Relaxed structures: K3MoS4

In K3MoS4, every S atom was replaced by O, Se or Te. Each began in the structure of K3MoS4, and the atoms and the lattice relaxed within its symmetry.

K3MoS4 (I-43m), spin-polarized, unstable to distortion according to a learned potential, relaxed in PBEsol (VASP):
{"group": "I-43m", "cell": {"a": 7.609}, "sites": [["K", "6b", 0, 0, 0.5], ["Mo", "2a", 0, 0, 0], ["S", "8c", 0.1695, 0.1695, 0.8305]]}

K3MoO4 (I-43m), spin-polarized, unstable to distortion according to a learned potential, relaxed in PBEsol (VASP):
{"group": "I-43m", "cell": {"a": 6.617}, "sites": [["K", "6b", 0, 0, 0.5], ["Mo", "2a", 0, 0, 0], ["O", "8c", 0.1606, 0.1606, 0.8394]]}

K3MoSe4 (I-43m), spin-polarized, relaxed in PBEsol (VASP):
{"group": "I-43m", "cell": {"a": 7.881}, "sites": [["K", "6b", 0, 0, 0.5], ["Mo", "2a", 0, 0, 0], ["Se", "8c", 0.1733, 0.1733, 0.8267]]}

K3MoTe4 (I-43m), spin-polarized, relaxed in PBEsol (VASP):
{"group": "I-43m", "cell": {"a": 8.35}, "sites": [["K", "6b", 0, 0, 0.5], ["Mo", "2a", 0, 0, 0], ["Te", "8c", 0.1777, 0.1777, 0.8223]]}

K3MoSe4 (I-43m), held on the lattice of K3MoS4, spin-polarized, relaxed in r2SCAN (VASP):
{"group": "I-43m", "cell": {"a": 7.695}, "sites": [["K", "6b", 0, 0, 0.5], ["Mo", "2a", 0, 0, 0], ["Se", "8c", 0.1778, 0.1778, 0.8222]]}

K3MoSe4 (I-43m), held on the lattice of K3MoS4, spin-polarized, relaxed in PBEsol (VASP):
{"group": "I-43m", "cell": {"a": 7.609}, "sites": [["K", "6b", 0, 0, 0.5], ["Mo", "2a", 0, 0, 0], ["Se", "8c", 0.179, 0.179, 0.821]]}
